Relaxed structures from a DFT study of CH2C adsorbed on Al-terminated Al3Ta(110)

They can include metastable forms and reference structures, such as a clean host or a free molecule. Learned potentials proposed many of the starting structures, and made any amorphous part.

A slab (Al66C2H2Ta18), relaxed in rev-vdW-DF2 with the first 48 atoms held:
88
Lattice="10.8783 0 0 -2.7196 12.8247 0 0 0 25" pbc="T T F"
Al 1.36 2.138 6
Al 4.079 2.138 6
Al 6.799 2.138 6
Al 9.518 2.138 6
Al -1.36 6.412 6
Al 1.36 6.412 6
Al 4.079 6.412 6
Al 6.799 6.412 6
Al -1.36 10.687 6
Al 1.36 10.687 6
Al 4.079 10.687 6
Al 6.799 10.687 6
Al 0 0 7.36
Ta 2.72 0 7.36
Al 5.439 0 7.36
Ta 8.159 0 7.36
Ta 0 4.275 7.36
Al 2.72 4.275 7.36
Ta 5.439 4.275 7.36
Al 8.159 4.275 7.36
Al 0 8.55 7.36
Ta 2.72 8.55 7.36
Al 5.439 8.55 7.36
Ta 8.159 8.55 7.36
Al 1.36 2.138 8.72
Al 4.079 2.138 8.72
Al 6.799 2.138 8.72
Al 9.518 2.138 8.72
Al -1.36 6.412 8.72
Al 1.36 6.412 8.72
Al 4.079 6.412 8.72
Al 6.799 6.412 8.72
Al -1.36 10.687 8.72
Al 1.36 10.687 8.72
Al 4.079 10.687 8.72
Al 6.799 10.687 8.72
Ta 0 0 10.079
Al 2.72 0 10.079
Ta 5.439 0 10.079
Al 8.159 0 10.079
Al 0 4.275 10.079
Ta 2.72 4.275 10.079
Al 5.439 4.275 10.079
Ta 8.159 4.275 10.079
Ta 0 8.55 10.079
Al 2.72 8.55 10.079
Ta 5.439 8.55 10.079
Al 8.159 8.55 10.079
Al 1.36 2.135 11.409
Al 6.801 2.149 11.399
Al 9.52 2.135 11.411
Al 4.077 2.15 11.4
Al 1.366 6.417 11.406
Al 9.514 6.417 11.406
Al -1.358 10.694 11.41
Al 1.358 10.691 11.41
Al 4.079 10.688 11.41
Al 6.802 10.689 11.408
Al 4.084 6.399 11.46
Al 6.794 6.401 11.462
Ta 2.72 0.002 12.79
Ta -0.001 4.26 12.762
Ta 2.718 8.557 12.777
Ta 8.166 8.558 12.777
Ta 5.442 12.816 12.8
Ta 5.44 4.285 12.893
Al 5.44 8.562 12.943
Al 0.004 0 13.007
Al 2.696 4.296 12.976
Al 8.184 4.294 12.976
Al 0.002 8.555 12.996
Al 2.719 12.815 13.018
Al 1.352 2.14 14.044
Al 4.063 2.13 14.014
Al 6.817 2.129 14.015
Al 9.531 2.139 14.044
Al -1.31 6.408 14.042
Al 1.313 6.407 14.042
Al -1.361 10.684 14.047
Al 1.363 10.684 14.049
Al 4.071 10.685 14.056
Al 6.812 10.687 14.055
Al 3.93 6.505 14.155
Al 6.953 6.509 14.158
C 5.443 5.572 14.932
C 5.439 4.311 15.534
H 4.521 3.887 15.972
H 6.353 3.884 15.978

A slab (Al66C2H2Ta18), relaxed in rev-vdW-DF2 with the first 48 atoms held:
88
Lattice="10.8783 0 0 -2.7196 12.8247 0 0 0 25" pbc="T T F"
Al 1.36 2.138 6
Al 4.079 2.138 6
Al 6.799 2.138 6
Al 9.518 2.138 6
Al -1.36 6.412 6
Al 1.36 6.412 6
Al 4.079 6.412 6
Al 6.799 6.412 6
Al -1.36 10.687 6
Al 1.36 10.687 6
Al 4.079 10.687 6
Al 6.799 10.687 6
Al 0 0 7.36
Ta 2.72 0 7.36
Al 5.439 0 7.36
Ta 8.159 0 7.36
Ta 0 4.275 7.36
Al 2.72 4.275 7.36
Ta 5.439 4.275 7.36
Al 8.159 4.275 7.36
Al 0 8.55 7.36
Ta 2.72 8.55 7.36
Al 5.439 8.55 7.36
Ta 8.159 8.55 7.36
Al 1.36 2.138 8.72
Al 4.079 2.138 8.72
Al 6.799 2.138 8.72
Al 9.518 2.138 8.72
Al -1.36 6.412 8.72
Al 1.36 6.412 8.72
Al 4.079 6.412 8.72
Al 6.799 6.412 8.72
Al -1.36 10.687 8.72
Al 1.36 10.687 8.72
Al 4.079 10.687 8.72
Al 6.799 10.687 8.72
Ta 0 0 10.079
Al 2.72 0 10.079
Ta 5.439 0 10.079
Al 8.159 0 10.079
Al 0 4.275 10.079
Ta 2.72 4.275 10.079
Al 5.439 4.275 10.079
Ta 8.159 4.275 10.079
Ta 0 8.55 10.079
Al 2.72 8.55 10.079
Ta 5.439 8.55 10.079
Al 8.159 8.55 10.079
Al 1.357 2.139 11.406
Al 4.076 2.14 11.411
Al 6.796 2.131 11.416
Al 9.519 2.133 11.412
Al -1.359 6.407 11.409
Al 1.357 6.407 11.411
Al 4.078 6.41 11.41
Al 6.8 6.41 11.412
Al -1.363 10.681 11.402
Al 1.364 10.685 11.406
Al 4.082 10.687 11.437
Al 6.802 10.703 11.452
Ta 2.71 0.017 12.772
Ta -0.006 4.27 12.785
Ta 5.437 4.277 12.79
Ta 2.714 8.54 12.777
Ta 8.165 8.536 12.775
Ta 5.432 12.791 12.884
Al 2.714 4.275 12.999
Al 8.156 4.269 13.005
Al 0.001 8.539 12.999
Al 5.433 8.545 12.973
Al -2.707 12.813 12.969
Al 2.691 12.818 12.994
Al 1.349 2.138 14.045
Al 1.359 6.412 14.047
Al 9.517 6.405 14.045
Al -1.317 10.691 14.04
Al 1.31 10.695 14.041
Al 4.071 2.144 14.05
Al 6.786 2.146 14.059
Al 9.516 2.136 14.056
Al 4.072 6.406 14.055
Al 6.801 6.405 14.053
Al 3.919 10.614 14.139
Al 6.939 10.577 14.137
C 5.518 11.732 14.818
C 4.708 11.619 15.95
H 3.958 12.396 16.184
H 4.934 10.934 16.777

A slab (Al66C2H2Ta18), relaxed in rev-vdW-DF2 with the first 48 atoms held:
88
Lattice="10.8783 0 0 -2.7196 12.8247 0 0 0 25" pbc="T T F"
Al 1.36 2.138 6
Al 4.079 2.138 6
Al 6.799 2.138 6
Al 9.518 2.138 6
Al -1.36 6.412 6
Al 1.36 6.412 6
Al 4.079 6.412 6
Al 6.799 6.412 6
Al -1.36 10.687 6
Al 1.36 10.687 6
Al 4.079 10.687 6
Al 6.799 10.687 6
Al 0 0 7.36
Ta 2.72 0 7.36
Al 5.439 0 7.36
Ta 8.159 0 7.36
Ta 0 4.275 7.36
Al 2.72 4.275 7.36
Ta 5.439 4.275 7.36
Al 8.159 4.275 7.36
Al 0 8.55 7.36
Ta 2.72 8.55 7.36
Al 5.439 8.55 7.36
Ta 8.159 8.55 7.36
Al 1.36 2.138 8.72
Al 4.079 2.138 8.72
Al 6.799 2.138 8.72
Al 9.518 2.138 8.72
Al -1.36 6.412 8.72
Al 1.36 6.412 8.72
Al 4.079 6.412 8.72
Al 6.799 6.412 8.72
Al -1.36 10.687 8.72
Al 1.36 10.687 8.72
Al 4.079 10.687 8.72
Al 6.799 10.687 8.72
Ta 0 0 10.079
Al 2.72 0 10.079
Ta 5.439 0 10.079
Al 8.159 0 10.079
Al 0 4.275 10.079
Ta 2.72 4.275 10.079
Al 5.439 4.275 10.079
Ta 8.159 4.275 10.079
Ta 0 8.55 10.079
Al 2.72 8.55 10.079
Ta 5.439 8.55 10.079
Al 8.159 8.55 10.079
Al 1.35 2.141 11.416
Al 4.071 2.128 11.412
Al 6.794 2.14 11.409
Al 9.512 2.145 11.413
Al 1.365 6.405 11.427
Al 4.086 6.41 11.421
Al 6.795 6.405 11.412
Al 9.508 6.409 11.408
Al -1.371 10.698 11.389
Al 4.081 10.679 11.42
Al 6.791 10.694 11.408
Al 1.361 10.7 11.454
Ta 8.153 0.013 12.773
Ta 5.438 4.249 12.782
Ta -0.014 4.307 12.803
Ta 2.697 8.552 12.819
Ta 8.101 8.559 12.776
Ta -0.026 12.786 12.801
Al -0.135 8.581 12.881
Al 5.439 0 12.982
Al 10.852 0.027 12.986
Al 2.724 4.252 13.003
Al 8.145 4.27 13.004
Al 5.413 8.541 13.034
Al 9.467 6.409 14.048
Al -1.446 10.737 14.02
Al 6.754 10.699 14.045
Al 1.356 2.13 14.063
Al 4.059 2.112 14.061
Al 6.798 2.129 14.051
Al 9.521 2.153 14.057
Al 4.085 6.349 14.083
Al 1.391 6.398 14.134
Al 6.772 6.406 14.052
Al 4.078 10.729 14.072
C 1.3 8.577 14.337
Al 1.39 10.778 14.369
C 1.085 9.19 15.656
H 0.097 9.103 16.136
H 1.908 9.053 16.375
